Relaxed surfaces of Ni4Ir (I4/m)

Miller indices refer to the conventional cell with roughly a = 5.7 Å, c = 3.6 Å. A slab's termination, or an adsorbate's site, needn't be the most stable one. Unless it was free, the lattice is the bulk crystal's, which may come from another functional.

A (121) slab (5 Ir and 20 Ni atoms, net moment 20.8 μB), relaxed in r2SCAN:
25
Lattice="4.3746 0 0 2.1963 6.3193 0 0 0 22.5992" pbc="T T F"
Ir 3.641 1.252 7.222
Ni 1.465 2.514 7.183
Ni 3.625 3.806 7.196
Ni 5.848 5.049 7.196
Ni 3.645 6.314 7.2
Ni 2.903 0.004 9.233
Ni 0.744 1.24 9.234
Ni 2.91 2.517 9.247
Ir 5.111 3.787 9.224
Ni 2.929 5.058 9.226
Ir 0 0 11.3
Ni 2.196 1.269 11.299
Ni 4.366 2.538 11.296
Ni 2.205 3.781 11.303
Ni 4.375 5.05 11.3
Ni 3.642 1.262 13.374
Ir 1.46 2.532 13.375
Ni 3.661 3.803 13.352
Ni 5.826 5.079 13.365
Ni 3.668 6.315 13.366
Ni 2.925 0.006 15.399
Ni 0.722 1.27 15.404
Ni 2.945 2.513 15.403
Ni 5.105 3.805 15.417
Ir 2.93 5.067 15.377

A (110) slab (3 Ir and 12 Ni atoms, net moment 12 μB), relaxed in r2SCAN:
15
Lattice="3.5791 0 0 1.7896 3.9918 0 0 0 25.5121" pbc="T T F"
Ni 3.579 0.862 7.304
Ni 1.79 2.407 8.068
Ir 3.579 3.974 8.695
Ni 3.579 1.607 9.586
Ni 1.79 3.195 10.391
Ni 1.79 0.796 11.124
Ni 3.579 2.385 11.956
Ir 0 0 12.756
Ni 1.79 1.607 13.556
Ni 3.579 3.195 14.388
Ni 3.579 0.796 15.121
Ni 1.79 2.385 15.926
Ir 1.79 0.017 16.817
Ni 3.579 1.585 17.444
Ni 1.79 3.13 18.209

A (231) slab (8 Ir and 32 Ni atoms, net moment 32.8 μB), relaxed in r2SCAN:
40
Lattice="4.3746 0 0 -0.7141 9.0884 0 0 0 25.517" pbc="T T F"
Ni 3.579 2.65 7.302
Ni 1.424 1.423 7.538
Ir 3.627 0.24 7.815
Ni 0.721 8.113 8.08
Ni 2.927 6.904 8.347
Ni 0.725 5.723 8.603
Ni 2.943 4.471 8.899
Ir 0.767 3.273 9.066
Ni 2.912 1.999 9.473
Ni 0.739 0.734 9.766
Ni 2.181 8.608 10.058
Ni 0.014 7.379 10.336
Ir 2.191 6.13 10.612
Ni 0.003 4.909 10.894
Ni 2.201 3.671 11.179
Ni 0.01 2.473 11.411
Ni 2.196 1.222 11.753
Ir 0.002 0.003 12.057
Ni 1.461 7.852 12.353
Ni 3.665 6.619 12.622
Ni 1.459 5.404 12.895
Ni 3.663 4.171 13.164
Ir 1.462 2.931 13.46
Ni 3.643 1.712 13.764
Ni 1.454 0.461 14.106
Ni 2.923 8.351 14.338
Ni 0.747 7.113 14.623
Ir 2.933 5.892 14.905
Ni 0.736 4.643 15.181
Ni 2.944 3.414 15.459
Ni 0.725 2.2 15.751
Ni 2.926 0.935 16.044
Ir -0.016 8.75 16.451
Ni 2.182 7.552 16.618
Ni 0.025 6.299 16.914
Ni 2.198 5.119 17.17
Ni 0.029 3.91 17.437
Ir 2.212 2.694 17.702
Ni 0.041 1.511 17.979
Ni 2.259 0.284 18.215

A (101) slab (4 Ir and 16 Ni atoms, net moment 16.4 μB), relaxed in r2SCAN:
20
Lattice="4.3746 0 0 0.7321 4.3129 0 0 0 25.8122" pbc="T T F"
Ni 4.377 2.225 7.345
Ni 2.196 1.125 7.865
Ir 0.002 0.005 8.346
Ni 2.893 3.228 8.94
Ni 0.751 2.1 9.599
Ni 2.931 0.995 10.17
Ni 1.476 4.208 10.79
Ir 3.643 3.076 11.399
Ni 1.457 1.954 11.993
Ni 3.658 0.849 12.61
Ni 2.162 4.067 13.202
Ni 4.364 2.962 13.819
Ir 2.178 1.84 14.414
Ni 4.345 0.708 15.022
Ni 2.89 3.921 15.642
Ni 0.695 2.816 16.213
Ni 2.928 1.688 16.872
Ir 0.712 0.598 17.467
Ni 3.624 3.791 17.947
Ni 1.444 2.691 18.467
